Relaxed surfaces of ThPd3 (P63/mmc)

Miller indices refer to the conventional cell with roughly a = 5.9 Å, c = 9.9 Å. A slab's termination, or an adsorbate's site, needn't be the most stable one. Unless it was free, the lattice is the bulk crystal's, which may come from another functional.

A (0001) slab (24 Pd and 8 Th atoms), relaxed in r2SCAN with the first 16 atoms held:
32
Lattice="5.877 0 0 -2.9385 5.0896 0 0 0 32.9461" pbc="T T F"
Th 0 0 12.76
Pd 2.938 0 12.76
Pd -1.469 2.545 12.76
Pd 1.469 2.545 12.76
Th 2.938 1.697 15.235
Pd 0 1.776 15.235
Pd -1.401 4.202 15.235
Pd 1.401 4.202 15.235
Th 0 0 17.711
Pd 2.938 0 17.711
Pd -1.469 2.545 17.711
Pd 1.469 2.545 17.711
Pd 1.538 0.888 20.186
Pd 4.339 0.888 20.186
Pd 2.938 3.314 20.186
Th 0 3.393 20.186
Th 0 0 7.835
Pd -1.463 2.549 7.913
Pd 1.463 2.549 7.913
Pd 0 5.082 7.913
Th 0 3.393 10.23
Pd 1.518 0.876 10.317
Pd 4.359 0.876 10.317
Pd 2.938 3.337 10.317
Pd 2.938 0.017 22.641
Pd 1.484 2.537 22.641
Pd 4.393 2.537 22.641
Th 0 0 22.668
Pd 0 1.694 24.995
Pd -1.471 4.243 24.995
Pd 1.471 4.243 24.995
Th 2.938 1.697 25.15

A (10-10) slab (36 Pd and 12 Th atoms), relaxed in r2SCAN with the first 19 atoms held:
48
Lattice="5.877 0 0 0 9.9006 0 0 0 30.0801" pbc="T T F"
Pd 1.401 7.425 12.091
Pd 4.476 7.425 12.091
Th 0 2.475 12.9
Pd 2.938 2.475 12.979
Pd 1.469 0 13.748
Pd 4.408 0 13.748
Pd 1.469 4.95 13.748
Pd 4.408 4.95 13.748
Pd 0 7.425 14.517
Th 2.938 7.425 14.596
Pd 1.538 2.475 15.405
Pd 4.339 2.475 15.405
Th 0 0 16.293
Pd 2.938 0 16.293
Th 0 4.95 16.293
Pd 2.938 4.95 16.293
Pd 1.538 7.425 17.181
Pd 4.339 7.425 17.181
Th 2.938 2.475 17.989
Th 2.938 2.475 7.923
Pd 0 2.475 8.155
Pd 1.467 0.043 8.709
Pd 4.41 0.043 8.709
Pd 1.467 4.907 8.709
Pd 4.41 4.907 8.709
Pd 2.938 7.425 9.135
Th 0 7.425 9.285
Pd 1.457 2.475 10.43
Pd 4.42 2.475 10.43
Th 2.938 5.029 11.132
Th 2.938 9.822 11.132
Pd 0 5.017 11.219
Pd 0 9.834 11.219
Pd 0 2.475 18.041
Pd 1.494 0.01 18.824
Pd 4.383 0.01 18.824
Pd 1.494 4.941 18.824
Pd 4.383 4.941 18.824
Pd 2.938 7.425 19.58
Th 0 7.425 19.713
Pd 1.41 2.475 20.485
Pd 4.467 2.475 20.485
Pd 0 0.043 21.273
Pd 0 4.907 21.273
Th 2.938 0.023 21.396
Th 2.938 4.927 21.396
Pd 1.45 7.425 22.094
Pd 4.427 7.425 22.094

A (10-11) slab (36 Pd and 12 Th atoms), relaxed in r2SCAN with the first 16 atoms held:
48
Lattice="5.877 0 0 2.9385 11.1323 0 0 0 27.7259" pbc="T T F"
Pd 5.877 2.762 12.337
Th 2.938 2.726 12.407
Pd 1.469 5.315 12.784
Pd 4.408 5.315 12.784
Th 2.938 10.881 12.784
Pd 5.877 10.881 12.784
Pd 2.938 7.868 13.232
Th 5.877 7.904 13.161
Pd 1.538 1.544 14.705
Pd 4.339 1.544 14.705
Pd 2.938 4.151 15.047
Th 5.877 4.151 15.047
Pd 4.408 9.718 15.047
Pd 7.346 9.718 15.047
Pd 4.339 6.759 15.389
Pd 7.415 6.759 15.389
Th 5.877 5.128 7.921
Pd 2.938 5.167 8.043
Th 2.939 2.066 8.206
Pd 4.429 7.683 8.323
Pd 7.326 7.684 8.322
Pd 5.877 2.143 8.382
Th 2.939 10.25 8.524
Pd 5.878 10.257 8.802
Pd 1.411 3.875 10.162
Pd 4.466 3.875 10.162
Pd 1.471 0.919 10.493
Pd 4.407 0.919 10.493
Pd 5.877 6.47 10.543
Th 2.938 6.55 10.515
Pd 4.458 9.131 10.883
Pd 7.296 9.131 10.883
Pd 2.938 0.438 16.853
Th 5.877 0.356 16.982
Pd 1.488 2.932 17.253
Pd 4.388 2.932 17.252
Pd 2.939 8.558 17.281
Th 5.877 8.512 17.395
Pd 5.877 5.481 17.717
Th 2.938 5.578 17.808
Pd 4.355 10.348 19.178
Pd 7.399 10.349 19.179
Pd 5.877 1.753 19.459
Pd 4.398 7.342 19.456
Pd 7.356 7.342 19.456
Th 2.938 1.748 19.582
Pd 1.413 4.203 19.743
Pd 4.463 4.203 19.743

A (20-21) slab (60 Pd and 20 Th atoms), relaxed in r2SCAN with the first 24 atoms held:
80
Lattice="5.877 0 0 2.9385 20.4449 0 0 0 27.9435" pbc="T T F"
Pd 4.339 16.56 11.751
Pd 7.415 16.56 11.751
Th 2.938 3.527 12.739
Pd 5.877 3.527 12.739
Pd 4.408 13.75 12.739
Pd 7.346 13.75 12.739
Pd 4.476 10.94 13.728
Pd 7.278 10.94 13.728
Pd 2.938 0.688 13.843
Th 5.877 0.708 13.766
Th 2.938 8.322 13.972
Pd 5.877 8.322 13.972
Pd 4.408 18.544 13.972
Pd 7.346 18.544 13.972
Pd 2.938 15.956 14.101
Pd 1.401 5.704 14.215
Pd 4.476 5.704 14.215
Th 5.877 15.936 14.177
Pd 1.469 2.894 15.204
Pd 4.408 2.894 15.204
Th 2.938 13.116 15.204
Pd 5.877 13.116 15.204
Pd 1.538 0.084 16.193
Pd 4.339 0.084 16.193
Th 5.877 4.827 7.924
Pd 2.938 4.844 8.067
Th 2.938 1.998 8.728
Pd 4.358 12.151 8.94
Pd 7.396 12.151 8.94
Pd 5.877 2.056 9.004
Th 5.877 9.593 9.016
Pd 2.938 9.514 9.127
Pd 4.39 19.88 9.102
Pd 7.364 19.88 9.102
Pd 1.515 6.988 9.289
Pd 4.362 6.988 9.289
Th 2.938 17.306 9.265
Pd 5.877 17.4 9.356
Th 5.877 14.369 10.201
Pd 1.458 4.143 10.315
Pd 4.419 4.143 10.315
Pd 2.938 14.486 10.263
Pd 1.418 1.389 11.284
Pd 4.459 1.389 11.284
Th 2.938 11.55 11.277
Pd 5.877 11.526 11.4
Pd 1.447 8.949 11.517
Pd 4.43 8.949 11.517
Pd 2.938 19.176 11.531
Th 5.877 19.24 11.493
Pd 2.938 6.365 11.649
Th 5.877 6.371 11.678
Pd 2.938 10.293 16.279
Th 5.877 10.305 16.332
Pd 1.455 7.65 16.393
Pd 4.422 7.65 16.393
Pd 5.877 17.969 16.433
Th 2.938 17.968 16.53
Pd 5.877 5.112 16.552
Pd 4.431 15.316 16.584
Pd 7.323 15.316 16.584
Th 2.938 5.057 16.686
Pd 2.938 2.216 17.621
Th 5.877 2.187 17.698
Pd 4.392 12.481 17.708
Pd 7.362 12.481 17.708
Pd 1.519 9.483 18.525
Pd 4.358 9.483 18.525
Pd 2.938 7.003 18.793
Pd 5.877 14.687 18.775
Pd 4.407 17.193 18.834
Pd 7.347 17.193 18.834
Th 5.877 7.001 18.912
Th 5.877 19.836 18.87
Pd 1.514 4.44 19.047
Pd 4.363 4.44 19.047
Th 2.938 14.624 18.994
Pd 2.938 19.697 19.024
Pd 1.494 1.577 19.943
Pd 4.383 1.577 19.943
